Relaxed structures from a DFT study of an adlayer of atomic Co on Co/Si-terminated CoSi(100)

They can include metastable forms and reference structures, such as a clean host or a free molecule. Learned potentials proposed many of the starting structures, and made any amorphous part.

A slab (Co57Si48, net moment 15.1 μB), relaxed in rev-vdW-DF2 with the first 48 atoms held:
105
Lattice="12.4992 0 0 -3.1248 9.3744 0 0 0 22.5" pbc="T T F"
Co 0 2.219 6
Co 6.25 2.219 6
Co 3.125 5.344 6
Co 9.374 5.344 6
Co 0 8.469 6
Co 6.25 8.469 6
Si 0.983 0 6.055
Si 7.232 0 6.055
Si 4.107 3.125 6.055
Si 10.357 3.125 6.055
Si 0.983 6.25 6.055
Si 7.232 6.25 6.055
Si 4.687 0.58 6.874
Si 10.937 0.58 6.874
Co 2.468 1.562 6.929
Co 8.718 1.562 6.929
Si 1.562 3.704 6.874
Si 7.812 3.704 6.874
Co -0.657 4.687 6.929
Co 5.593 4.687 6.929
Si -1.562 6.829 6.874
Si 4.687 6.829 6.874
Co 2.468 7.812 6.929
Co 8.718 7.812 6.929
Co 4.687 2.468 8.21
Co 10.937 2.468 8.21
Co 1.562 5.593 8.21
Co 7.812 5.593 8.21
Co -1.562 8.718 8.21
Co 4.687 8.718 8.21
Si 0.58 1.562 8.264
Si 6.829 1.562 8.264
Si 3.704 4.687 8.264
Si 9.954 4.687 8.264
Si 0.58 7.812 8.264
Si 6.829 7.812 8.264
Co 5.344 0 9.139
Co 11.594 0 9.139
Si 3.125 0.983 9.084
Si 9.374 0.983 9.084
Co 2.219 3.125 9.139
Co 8.469 3.125 9.139
Si 0 4.107 9.084
Si 6.25 4.107 9.084
Co -0.906 6.25 9.139
Co 5.344 6.25 9.139
Si 3.125 7.232 9.084
Si 9.374 7.232 9.084
Co 0.027 2.211 10.417
Co 6.235 2.212 10.413
Co 3.117 5.345 10.418
Co 9.404 5.34 10.412
Co 0.007 8.458 10.421
Co 6.263 8.467 10.422
Si 4.099 3.122 10.498
Si 10.373 3.099 10.482
Si 7.245 6.239 10.464
Si 0.977 6.254 10.503
Si -2.144 9.366 10.496
Si 4.113 9.373 10.46
Si 4.678 0.544 11.321
Co 2.474 1.53 11.338
Co 8.756 1.548 11.288
Si 1.567 3.673 11.341
Si 7.766 3.692 11.297
Co -0.599 4.643 11.323
Co 5.585 4.686 11.304
Si -1.543 6.791 11.342
Si 4.687 6.81 11.308
Co 2.455 7.808 11.34
Co 8.775 7.789 11.32
Si 10.932 0.547 11.361
Co 7.851 5.573 12.544
Si 6.854 1.563 12.603
Co 4.679 2.419 12.623
Co 11.056 2.431 12.584
Co 1.587 5.621 12.634
Si 6.865 7.812 12.614
Co -1.526 8.693 12.626
Co 4.666 8.691 12.561
Si 10.015 4.655 12.651
Si 3.706 4.791 12.67
Si 0.647 1.535 12.873
Si 0.62 7.757 12.911
Co 8.526 3.071 13.4
Co 5.366 0.013 13.531
Si 3.113 0.796 13.473
Co 2.332 3.09 13.503
Co -0.956 6.128 13.524
Si 0.201 4.053 13.627
Co 5.319 6.338 13.559
Si 3.164 7.249 13.574
Co 8.399 9.329 13.553
Si 9.547 7.3 13.687
Si 9.981 1.49 14.423
Si 6.829 4.764 14.504
Co 7.736 0.912 14.596
Co 6.249 2.595 14.596
Co 4.534 4.122 14.588
Co 6.116 8.667 14.553
Co 10.735 3.641 14.709
Co 9.132 5.222 14.713
Co 7.553 6.963 14.655
Co 4.097 1.949 15.055
Co 8.426 3.102 15.648

A slab (Co60Si48, net moment 19.6 μB), relaxed in rev-vdW-DF2 with the first 48 atoms held:
108
Lattice="12.4992 0 0 -3.1248 9.3744 0 0 0 22.5" pbc="T T F"
Co 0 2.219 6
Co 6.25 2.219 6
Co 3.125 5.344 6
Co 9.374 5.344 6
Co 0 8.469 6
Co 6.25 8.469 6
Si 0.983 0 6.055
Si 7.232 0 6.055
Si 4.107 3.125 6.055
Si 10.357 3.125 6.055
Si 0.983 6.25 6.055
Si 7.232 6.25 6.055
Si 4.687 0.58 6.874
Si 10.937 0.58 6.874
Co 2.468 1.562 6.929
Co 8.718 1.562 6.929
Si 1.562 3.704 6.874
Si 7.812 3.704 6.874
Co -0.657 4.687 6.929
Co 5.593 4.687 6.929
Si -1.562 6.829 6.874
Si 4.687 6.829 6.874
Co 2.468 7.812 6.929
Co 8.718 7.812 6.929
Co 4.687 2.468 8.21
Co 10.937 2.468 8.21
Co 1.562 5.593 8.21
Co 7.812 5.593 8.21
Co -1.562 8.718 8.21
Co 4.687 8.718 8.21
Si 0.58 1.562 8.264
Si 6.829 1.562 8.264
Si 3.704 4.687 8.264
Si 9.954 4.687 8.264
Si 0.58 7.812 8.264
Si 6.829 7.812 8.264
Co 5.344 0 9.139
Co 11.594 0 9.139
Si 3.125 0.983 9.084
Si 9.374 0.983 9.084
Co 2.219 3.125 9.139
Co 8.469 3.125 9.139
Si 0 4.107 9.084
Si 6.25 4.107 9.084
Co -0.906 6.25 9.139
Co 5.344 6.25 9.139
Si 3.125 7.232 9.084
Si 9.374 7.232 9.084
Co 0.014 2.209 10.415
Co 6.263 2.21 10.415
Co 3.139 5.334 10.415
Co 9.388 5.335 10.415
Co 0.014 8.459 10.415
Co 6.263 8.459 10.416
Si 4.115 3.109 10.468
Si 10.365 3.109 10.469
Si 0.991 6.233 10.468
Si 7.24 6.234 10.468
Si -2.134 9.359 10.468
Si 4.115 9.359 10.468
Co 2.496 1.549 11.294
Co 8.746 1.548 11.294
Co -0.628 4.672 11.294
Co 5.622 4.673 11.293
Co 2.497 7.797 11.293
Co 8.746 7.798 11.293
Si 4.666 0.527 11.374
Si 10.915 0.527 11.375
Si 1.541 3.651 11.374
Si 7.79 3.651 11.374
Si -1.584 6.776 11.375
Si 4.666 6.776 11.374
Si 0.643 1.557 12.622
Si 6.892 1.556 12.622
Co 4.726 2.417 12.553
Co 10.977 2.418 12.554
Si 3.768 4.681 12.622
Si 10.018 4.682 12.622
Co 1.601 5.542 12.554
Co 7.85 5.542 12.554
Si 0.644 7.806 12.621
Si 6.894 7.806 12.622
Co -1.523 8.668 12.554
Co 4.726 8.667 12.553
Co 2.248 3.106 13.661
Co 8.5 3.107 13.662
Co -0.874 6.231 13.663
Co 5.375 6.231 13.664
Co 2.249 9.356 13.663
Co 8.501 9.356 13.664
Si 3.779 1.519 14.454
Si 10.028 1.517 14.452
Si 0.654 4.643 14.453
Si 6.904 4.642 14.454
Si -2.471 7.766 14.452
Si 3.779 7.768 14.454
Co 1.487 0.765 14.576
Co 7.736 0.766 14.576
Co -0.061 2.361 14.616
Co 6.189 2.362 14.615
Co 4.609 3.89 14.576
Co 10.861 3.89 14.575
Co 3.063 5.486 14.616
Co 9.313 5.485 14.616
Co 1.487 7.016 14.575
Co 7.736 7.015 14.577
Co -0.061 8.612 14.615
Co 6.189 8.611 14.615

A slab (Co60Si48, net moment 19.7 μB), relaxed in rev-vdW-DF2 with the first 48 atoms held:
108
Lattice="12.4992 0 0 -3.1248 9.3744 0 0 0 22.5" pbc="T T F"
Co 0 2.219 6
Co 6.25 2.219 6
Co 3.125 5.344 6
Co 9.374 5.344 6
Co 0 8.469 6
Co 6.25 8.469 6
Si 0.983 0 6.055
Si 7.232 0 6.055
Si 4.107 3.125 6.055
Si 10.357 3.125 6.055
Si 0.983 6.25 6.055
Si 7.232 6.25 6.055
Si 4.687 0.58 6.874
Si 10.937 0.58 6.874
Co 2.468 1.562 6.929
Co 8.718 1.562 6.929
Si 1.562 3.704 6.874
Si 7.812 3.704 6.874
Co -0.657 4.687 6.929
Co 5.593 4.687 6.929
Si -1.562 6.829 6.874
Si 4.687 6.829 6.874
Co 2.468 7.812 6.929
Co 8.718 7.812 6.929
Co 4.687 2.468 8.21
Co 10.937 2.468 8.21
Co 1.562 5.593 8.21
Co 7.812 5.593 8.21
Co -1.562 8.718 8.21
Co 4.687 8.718 8.21
Si 0.58 1.562 8.264
Si 6.829 1.562 8.264
Si 3.704 4.687 8.264
Si 9.954 4.687 8.264
Si 0.58 7.812 8.264
Si 6.829 7.812 8.264
Co 5.344 0 9.139
Co 11.594 0 9.139
Si 3.125 0.983 9.084
Si 9.374 0.983 9.084
Co 2.219 3.125 9.139
Co 8.469 3.125 9.139
Si 0 4.107 9.084
Si 6.25 4.107 9.084
Co -0.906 6.25 9.139
Co 5.344 6.25 9.139
Si 3.125 7.232 9.084
Si 9.374 7.232 9.084
Co 0.014 2.21 10.416
Co 6.264 2.21 10.416
Co 3.139 5.335 10.416
Co 9.389 5.335 10.416
Co 0.014 8.459 10.416
Co 6.264 8.459 10.416
Si 4.116 3.109 10.468
Si 10.365 3.109 10.468
Si 0.991 6.234 10.468
Si 7.241 6.234 10.468
Si -2.134 9.359 10.468
Si 4.116 9.359 10.468
Co 2.497 1.548 11.292
Co 8.747 1.548 11.292
Co -0.628 4.673 11.292
Co 5.622 4.673 11.292
Co 2.497 7.798 11.292
Co 8.747 7.798 11.292
Si 4.666 0.526 11.376
Si 10.916 0.526 11.376
Si 1.541 3.651 11.376
Si 7.791 3.651 11.376
Si -1.583 6.776 11.376
Si 4.666 6.776 11.376
Si 0.644 1.555 12.623
Si 6.894 1.555 12.623
Co 4.727 2.417 12.554
Co 10.977 2.417 12.554
Si 3.769 4.679 12.623
Si 10.018 4.68 12.623
Co 1.602 5.542 12.554
Co 7.852 5.542 12.554
Si 0.644 7.804 12.623
Si 6.894 7.804 12.623
Co -1.522 8.667 12.554
Co 4.727 8.667 12.554
Co 2.254 3.102 13.664
Co 8.504 3.102 13.665
Co -0.871 6.227 13.665
Co 5.379 6.227 13.665
Co 2.254 9.352 13.665
Co 8.504 9.352 13.665
Si 3.784 1.513 14.455
Si 10.034 1.513 14.455
Si 0.659 4.638 14.455
Si 6.909 4.638 14.455
Si -2.466 7.763 14.455
Si 3.783 7.763 14.455
Co 1.492 0.764 14.578
Co 7.741 0.764 14.578
Co -0.06 2.356 14.617
Co 6.19 2.357 14.617
Co 4.617 3.89 14.578
Co 10.866 3.889 14.578
Co 3.065 5.481 14.617
Co 9.314 5.481 14.617
Co 1.491 7.014 14.578
Co 7.741 7.014 14.578
Co -0.06 8.606 14.617
Co 6.19 8.606 14.617

A slab (Co60Si48, net moment 19.6 μB), relaxed in rev-vdW-DF2 with the first 48 atoms held:
108
Lattice="12.4992 0 0 -3.1248 9.3744 0 0 0 22.5" pbc="T T F"
Co 0 2.219 6
Co 6.25 2.219 6
Co 3.125 5.344 6
Co 9.374 5.344 6
Co 0 8.469 6
Co 6.25 8.469 6
Si 0.983 0 6.055
Si 7.232 0 6.055
Si 4.107 3.125 6.055
Si 10.357 3.125 6.055
Si 0.983 6.25 6.055
Si 7.232 6.25 6.055
Si 4.687 0.58 6.874
Si 10.937 0.58 6.874
Co 2.468 1.562 6.929
Co 8.718 1.562 6.929
Si 1.562 3.704 6.874
Si 7.812 3.704 6.874
Co -0.657 4.687 6.929
Co 5.593 4.687 6.929
Si -1.562 6.829 6.874
Si 4.687 6.829 6.874
Co 2.468 7.812 6.929
Co 8.718 7.812 6.929
Co 4.687 2.468 8.21
Co 10.937 2.468 8.21
Co 1.562 5.593 8.21
Co 7.812 5.593 8.21
Co -1.562 8.718 8.21
Co 4.687 8.718 8.21
Si 0.58 1.562 8.264
Si 6.829 1.562 8.264
Si 3.704 4.687 8.264
Si 9.954 4.687 8.264
Si 0.58 7.812 8.264
Si 6.829 7.812 8.264
Co 5.344 0 9.139
Co 11.594 0 9.139
Si 3.125 0.983 9.084
Si 9.374 0.983 9.084
Co 2.219 3.125 9.139
Co 8.469 3.125 9.139
Si 0 4.107 9.084
Si 6.25 4.107 9.084
Co -0.906 6.25 9.139
Co 5.344 6.25 9.139
Si 3.125 7.232 9.084
Si 9.374 7.232 9.084
Co 0.014 2.209 10.415
Co 6.264 2.21 10.415
Co 3.139 5.335 10.415
Co 9.389 5.334 10.415
Co 0.015 8.459 10.415
Co 6.264 8.459 10.415
Si 4.116 3.109 10.468
Si 10.366 3.109 10.468
Si 0.991 6.234 10.468
Si 7.241 6.234 10.468
Si -2.134 9.358 10.468
Si 4.116 9.359 10.468
Co 2.498 1.548 11.293
Co 8.747 1.548 11.293
Co -0.627 4.673 11.293
Co 5.622 4.673 11.293
Co 2.498 7.797 11.293
Co 8.747 7.797 11.293
Si 4.667 0.527 11.375
Si 10.916 0.527 11.374
Si 1.542 3.651 11.375
Si 7.791 3.652 11.374
Si -1.583 6.776 11.374
Si 4.667 6.777 11.374
Si 0.644 1.557 12.621
Si 6.894 1.557 12.621
Co 4.728 2.418 12.554
Co 10.977 2.418 12.553
Si 3.77 4.682 12.622
Si 10.019 4.681 12.621
Co 1.603 5.543 12.554
Co 7.853 5.543 12.554
Si 0.645 7.807 12.621
Si 6.894 7.807 12.622
Co -1.522 8.667 12.553
Co 4.728 8.668 12.554
Co 2.254 3.107 13.663
Co 8.503 3.106 13.664
Co -0.871 6.232 13.663
Co 5.378 6.231 13.663
Co 2.253 9.356 13.664
Co 8.503 9.356 13.663
Si 3.783 1.518 14.455
Si 10.033 1.518 14.453
Si 0.658 4.643 14.455
Si 6.907 4.643 14.454
Si -2.467 7.768 14.454
Si 3.783 7.768 14.454
Co 1.492 0.768 14.574
Co 7.74 0.767 14.575
Co -0.057 2.363 14.614
Co 6.192 2.362 14.615
Co 4.615 3.891 14.576
Co 10.866 3.893 14.575
Co 3.067 5.486 14.616
Co 9.317 5.488 14.614
Co 1.49 7.016 14.576
Co 7.741 7.017 14.575
Co -0.058 8.611 14.615
Co 6.191 8.611 14.615

A slab (Co60Si48, net moment 19.7 μB), relaxed in rev-vdW-DF2 with the first 48 atoms held:
108
Lattice="12.4992 0 0 -3.1248 9.3744 0 0 0 22.5" pbc="T T F"
Co 0 2.219 6
Co 6.25 2.219 6
Co 3.125 5.344 6
Co 9.374 5.344 6
Co 0 8.469 6
Co 6.25 8.469 6
Si 0.983 0 6.055
Si 7.232 0 6.055
Si 4.107 3.125 6.055
Si 10.357 3.125 6.055
Si 0.983 6.25 6.055
Si 7.232 6.25 6.055
Si 4.687 0.58 6.874
Si 10.937 0.58 6.874
Co 2.468 1.562 6.929
Co 8.718 1.562 6.929
Si 1.562 3.704 6.874
Si 7.812 3.704 6.874
Co -0.657 4.687 6.929
Co 5.593 4.687 6.929
Si -1.562 6.829 6.874
Si 4.687 6.829 6.874
Co 2.468 7.812 6.929
Co 8.718 7.812 6.929
Co 4.687 2.468 8.21
Co 10.937 2.468 8.21
Co 1.562 5.593 8.21
Co 7.812 5.593 8.21
Co -1.562 8.718 8.21
Co 4.687 8.718 8.21
Si 0.58 1.562 8.264
Si 6.829 1.562 8.264
Si 3.704 4.687 8.264
Si 9.954 4.687 8.264
Si 0.58 7.812 8.264
Si 6.829 7.812 8.264
Co 5.344 0 9.139
Co 11.594 0 9.139
Si 3.125 0.983 9.084
Si 9.374 0.983 9.084
Co 2.219 3.125 9.139
Co 8.469 3.125 9.139
Si 0 4.107 9.084
Si 6.25 4.107 9.084
Co -0.906 6.25 9.139
Co 5.344 6.25 9.139
Si 3.125 7.232 9.084
Si 9.374 7.232 9.084
Co 0.016 2.225 10.424
Co 6.262 2.211 10.419
Co 3.126 5.325 10.415
Co 9.4 5.327 10.429
Co 0.005 8.469 10.413
Co 6.264 8.462 10.41
Si 4.115 3.101 10.472
Si 10.367 3.119 10.47
Si 0.987 6.239 10.476
Si 7.246 6.22 10.488
Si -2.141 9.373 10.471
Si 4.116 9.359 10.47
Co 8.747 1.537 11.297
Co 2.479 1.556 11.301
Co 5.627 4.656 11.286
Si 4.645 6.796 11.308
Co 2.486 7.807 11.285
Co 8.745 7.793 11.288
Si 4.661 0.539 11.367
Si 10.917 0.52 11.367
Si 7.803 3.639 11.367
Si 1.576 3.665 11.361
Co -0.604 4.676 11.363
Si -1.601 6.784 11.382
Si 6.885 1.546 12.629
Co 4.719 2.413 12.567
Co 10.943 2.41 12.554
Si 3.754 4.655 12.64
Co 7.876 5.494 12.581
Co 1.605 5.565 12.588
Si 0.628 7.842 12.605
Co -1.542 8.697 12.554
Co 4.728 8.662 12.554
Si 0.621 1.59 12.675
Si 10.046 4.602 12.674
Si 6.929 7.804 12.65
Co 5.454 6.157 13.389
Co 2.255 3.133 13.624
Co 8.502 3.055 13.644
Co -0.824 6.302 13.588
Co 8.516 9.28 13.629
Co 2.244 9.36 13.694
Si 0.137 4.265 13.761
Si 9.96 1.336 14.337
Si -2.467 7.712 14.438
Si 3.733 1.546 14.451
Co 1.547 7.103 14.537
Co 7.754 0.739 14.568
Co 1.382 0.801 14.621
Co 6.18 2.325 14.624
Co 4.691 3.957 14.641
Si 6.983 4.591 14.561
Co 9.467 5.381 14.63
Co 3.22 5.648 14.633
Co 7.77 6.844 14.647
Si 3.863 7.83 14.56
Co -0.101 8.663 14.599
Co -0.377 2.287 14.657
Co 6.153 8.423 14.685
Co 5.459 6.194 15.611

A slab (Co63Si48, net moment 24.9 μB), relaxed in rev-vdW-DF2 with the first 48 atoms held:
111
Lattice="12.4992 0 0 -3.1248 9.3744 0 0 0 22.5" pbc="T T F"
Co 0 2.219 6
Co 6.25 2.219 6
Co 3.125 5.344 6
Co 9.374 5.344 6
Co 0 8.469 6
Co 6.25 8.469 6
Si 0.983 0 6.055
Si 7.232 0 6.055
Si 4.107 3.125 6.055
Si 10.357 3.125 6.055
Si 0.983 6.25 6.055
Si 7.232 6.25 6.055
Si 4.687 0.58 6.874
Si 10.937 0.58 6.874
Co 2.468 1.562 6.929
Co 8.718 1.562 6.929
Si 1.562 3.704 6.874
Si 7.812 3.704 6.874
Co -0.657 4.687 6.929
Co 5.593 4.687 6.929
Si -1.562 6.829 6.874
Si 4.687 6.829 6.874
Co 2.468 7.812 6.929
Co 8.718 7.812 6.929
Co 4.687 2.468 8.21
Co 10.937 2.468 8.21
Co 1.562 5.593 8.21
Co 7.812 5.593 8.21
Co -1.562 8.718 8.21
Co 4.687 8.718 8.21
Si 0.58 1.562 8.264
Si 6.829 1.562 8.264
Si 3.704 4.687 8.264
Si 9.954 4.687 8.264
Si 0.58 7.812 8.264
Si 6.829 7.812 8.264
Co 5.344 0 9.139
Co 11.594 0 9.139
Si 3.125 0.983 9.084
Si 9.374 0.983 9.084
Co 2.219 3.125 9.139
Co 8.469 3.125 9.139
Si 0 4.107 9.084
Si 6.25 4.107 9.084
Co -0.906 6.25 9.139
Co 5.344 6.25 9.139
Si 3.125 7.232 9.084
Si 9.374 7.232 9.084
Co 0.019 2.217 10.407
Co 6.249 2.212 10.42
Co 3.129 5.333 10.418
Co 9.384 5.343 10.408
Co -0.016 8.454 10.432
Co 6.265 8.477 10.43
Si 0.983 0.008 10.526
Si 7.241 0.005 10.472
Si 4.108 3.11 10.479
Si 10.376 3.124 10.452
Si 0.985 6.232 10.462
Si 7.245 6.264 10.458
Si 4.647 0.563 11.305
Si 10.955 0.564 11.314
Si 1.535 3.671 11.316
Si 7.798 3.697 11.275
Co -0.64 4.686 11.339
Co 5.599 4.681 11.343
Si -1.594 6.833 11.337
Si 4.678 6.828 11.283
Co 2.463 7.801 11.337
Co 8.749 7.799 11.34
Co 2.471 1.556 11.371
Co 8.744 1.56 11.354
Co 11.023 2.481 12.548
Co 4.715 2.432 12.605
Co 1.583 5.557 12.587
Co 7.83 5.589 12.559
Co 4.704 8.717 12.598
Si 6.872 1.51 12.687
Si 3.732 4.611 12.677
Si 9.99 4.658 12.656
Si 0.557 7.705 12.658
Si 6.887 7.781 12.71
Co -1.561 8.733 12.696
Si 0.622 1.572 12.87
Co 11.56 0.013 13.481
Co 2.152 3.182 13.535
Co 8.427 3.179 13.471
Co 5.267 6.268 13.476
Si 3.145 7.248 13.503
Co 2.167 9.355 13.487
Si 9.524 1.121 13.582
Si 6.319 4.196 13.564
Co -1.012 6.221 13.55
Si 3.091 1.085 13.735
Si 0.009 4.07 13.668
Si 9.405 7.352 13.77
Co 6.37 2.273 14.743
Co 9.201 5.279 14.669
Co 0.135 8.362 14.706
Co 6.231 8.577 14.717
Co 10.476 3.358 14.757
Co 3.201 5.328 14.756
Co 4.14 3.052 14.91
Co 0.958 6.077 14.854
Co 7.207 6.442 14.882
Co 7.177 0.039 15.006
Co 8.604 1.89 15.481
Co 5.471 4.915 15.545
Co 2.348 7.858 15.51
Co 4.685 0.817 15.587
Co 4.638 7.126 15.628

A slab (Co63Si48, net moment 23.7 μB), relaxed in rev-vdW-DF2 with the first 48 atoms held:
111
Lattice="12.4992 0 0 -3.1248 9.3744 0 0 0 22.5" pbc="T T F"
Co 0 2.219 6
Co 6.25 2.219 6
Co 3.125 5.344 6
Co 9.374 5.344 6
Co 0 8.469 6
Co 6.25 8.469 6
Si 0.983 0 6.055
Si 7.232 0 6.055
Si 4.107 3.125 6.055
Si 10.357 3.125 6.055
Si 0.983 6.25 6.055
Si 7.232 6.25 6.055
Si 4.687 0.58 6.874
Si 10.937 0.58 6.874
Co 2.468 1.562 6.929
Co 8.718 1.562 6.929
Si 1.562 3.704 6.874
Si 7.812 3.704 6.874
Co -0.657 4.687 6.929
Co 5.593 4.687 6.929
Si -1.562 6.829 6.874
Si 4.687 6.829 6.874
Co 2.468 7.812 6.929
Co 8.718 7.812 6.929
Co 4.687 2.468 8.21
Co 10.937 2.468 8.21
Co 1.562 5.593 8.21
Co 7.812 5.593 8.21
Co -1.562 8.718 8.21
Co 4.687 8.718 8.21
Si 0.58 1.562 8.264
Si 6.829 1.562 8.264
Si 3.704 4.687 8.264
Si 9.954 4.687 8.264
Si 0.58 7.812 8.264
Si 6.829 7.812 8.264
Co 5.344 0 9.139
Co 11.594 0 9.139
Si 3.125 0.983 9.084
Si 9.374 0.983 9.084
Co 2.219 3.125 9.139
Co 8.469 3.125 9.139
Si 0 4.107 9.084
Si 6.25 4.107 9.084
Co -0.906 6.25 9.139
Co 5.344 6.25 9.139
Si 3.125 7.232 9.084
Si 9.374 7.232 9.084
Co 0.005 2.218 10.425
Co 6.249 2.213 10.433
Co 3.139 5.322 10.429
Co 9.385 5.34 10.409
Co 0.03 8.473 10.406
Co 6.25 8.451 10.412
Si 0.995 0.02 10.459
Si 4.114 3.099 10.504
Si 10.353 3.117 10.472
Si 1.002 6.228 10.476
Si 7.231 6.232 10.484
Si 4.114 9.354 10.466
Si 10.873 0.565 11.314
Co 8.709 1.566 11.286
Co -0.635 4.672 11.283
Co 5.627 4.675 11.33
Si -1.531 6.806 11.261
Co 2.486 7.792 11.288
Co 8.75 7.811 11.303
Si 4.697 0.531 11.359
Co 2.502 1.54 11.354
Si 1.526 3.647 11.377
Si 7.786 3.683 11.392
Si 4.655 6.774 11.384
Co -1.475 8.701 12.527
Si 6.867 1.54 12.634
Co 10.925 2.419 12.568
Si 3.74 4.638 12.63
Co 1.591 5.518 12.579
Co 7.898 5.615 12.595
Co 4.7 8.668 12.561
Si 0.621 1.594 12.704
Co 4.684 2.394 12.665
Si 10.017 4.623 12.659
Si 0.689 7.785 12.693
Si 6.849 7.808 12.654
Co -0.834 6.136 13.44
Si 9.53 7.281 13.427
Co 8.443 9.347 13.457
Co 2.24 3.082 13.596
Co 2.218 9.327 13.611
Si 3.206 0.97 13.727
Co 8.504 3.135 13.677
Co 5.399 6.292 13.688
Si 9.966 1.565 14.516
Co 4.837 4.105 14.538
Si 0.724 4.524 14.544
Si 3.707 7.754 14.454
Co 7.618 0.733 14.605
Co 6.324 2.538 14.586
Si 7.082 4.822 14.595
Co 3.095 5.493 14.614
Co -0.193 2.192 14.738
Co 10.97 3.924 14.655
Co 1.374 6.865 14.714
Co 6.161 8.692 14.653
Co 1.133 0.417 14.781
Co 9.391 5.478 14.777
Co 7.72 7.115 14.824
Co -0.382 8.232 14.768
Co 9.94 7.667 15.634
Co 11.416 0.041 15.735
Co -0.807 6.044 15.717

A slab (Co63Si48, net moment 24.1 μB), relaxed in rev-vdW-DF2 with the first 48 atoms held:
111
Lattice="12.4992 0 0 -3.1248 9.3744 0 0 0 22.5" pbc="T T F"
Co 0 2.219 6
Co 6.25 2.219 6
Co 3.125 5.344 6
Co 9.374 5.344 6
Co 0 8.469 6
Co 6.25 8.469 6
Si 0.983 0 6.055
Si 7.232 0 6.055
Si 4.107 3.125 6.055
Si 10.357 3.125 6.055
Si 0.983 6.25 6.055
Si 7.232 6.25 6.055
Si 4.687 0.58 6.874
Si 10.937 0.58 6.874
Co 2.468 1.562 6.929
Co 8.718 1.562 6.929
Si 1.562 3.704 6.874
Si 7.812 3.704 6.874
Co -0.657 4.687 6.929
Co 5.593 4.687 6.929
Si -1.562 6.829 6.874
Si 4.687 6.829 6.874
Co 2.468 7.812 6.929
Co 8.718 7.812 6.929
Co 4.687 2.468 8.21
Co 10.937 2.468 8.21
Co 1.562 5.593 8.21
Co 7.812 5.593 8.21
Co -1.562 8.718 8.21
Co 4.687 8.718 8.21
Si 0.58 1.562 8.264
Si 6.829 1.562 8.264
Si 3.704 4.687 8.264
Si 9.954 4.687 8.264
Si 0.58 7.812 8.264
Si 6.829 7.812 8.264
Co 5.344 0 9.139
Co 11.594 0 9.139
Si 3.125 0.983 9.084
Si 9.374 0.983 9.084
Co 2.219 3.125 9.139
Co 8.469 3.125 9.139
Si 0 4.107 9.084
Si 6.25 4.107 9.084
Co -0.906 6.25 9.139
Co 5.344 6.25 9.139
Si 3.125 7.232 9.084
Si 9.374 7.232 9.084
Si 0.99 0.017 10.446
Co 0.007 2.227 10.418
Co 6.265 2.211 10.439
Co 3.141 5.325 10.427
Co 9.384 5.351 10.408
Co 0.039 8.47 10.412
Co 6.242 8.457 10.41
Si 4.127 3.093 10.502
Si 10.348 3.133 10.469
Si 1.002 6.231 10.487
Si 7.23 6.234 10.476
Si 4.112 9.372 10.47
Si 4.729 0.539 11.334
Si 10.874 0.588 11.308
Co 2.495 1.546 11.335
Co 8.717 1.57 11.306
Co -0.63 4.681 11.286
Co 5.623 4.66 11.329
Si -1.536 6.807 11.263
Si 4.684 6.77 11.346
Co 8.718 7.831 11.299
Si 1.531 3.66 11.364
Si 7.771 3.672 11.42
Co 2.477 7.782 11.357
Co 10.945 2.464 12.547
Co -1.525 8.697 12.513
Si 3.76 4.635 12.641
Co 1.607 5.514 12.598
Co 7.876 5.639 12.577
Co 4.649 8.655 12.567
Si 0.605 1.619 12.695
Co 4.741 2.366 12.675
Si 10 4.673 12.654
Si 0.656 7.754 12.748
Si 6.809 7.858 12.663
Si 6.976 1.453 12.762
Si 9.467 7.295 13.415
Co 11.561 0.025 13.46
Si 3.096 0.838 13.481
Co -0.874 6.158 13.454
Co 2.262 3.053 13.602
Co 5.388 6.295 13.618
Co 2.172 9.356 13.605
Co 8.52 3.219 13.665
Si 3.283 7.327 13.774
Co 4.976 4.044 14.483
Si 0.673 4.496 14.514
Co 6.051 9.066 14.482
Si 10.021 1.781 14.572
Si 7.079 4.873 14.601
Co -0.169 2.275 14.725
Co 6.449 2.346 14.697
Co 10.907 4.011 14.662
Co 3.053 5.232 14.694
Co 1.159 0.498 14.818
Co 9.275 5.56 14.795
Co 1.269 6.718 14.816
Co 7.585 7.335 14.806
Co -0.383 8.252 14.82
Co 4.15 1.958 15.081
Co 9.86 7.76 15.606
Co 11.373 0.169 15.724
Co -0.944 6.097 15.75
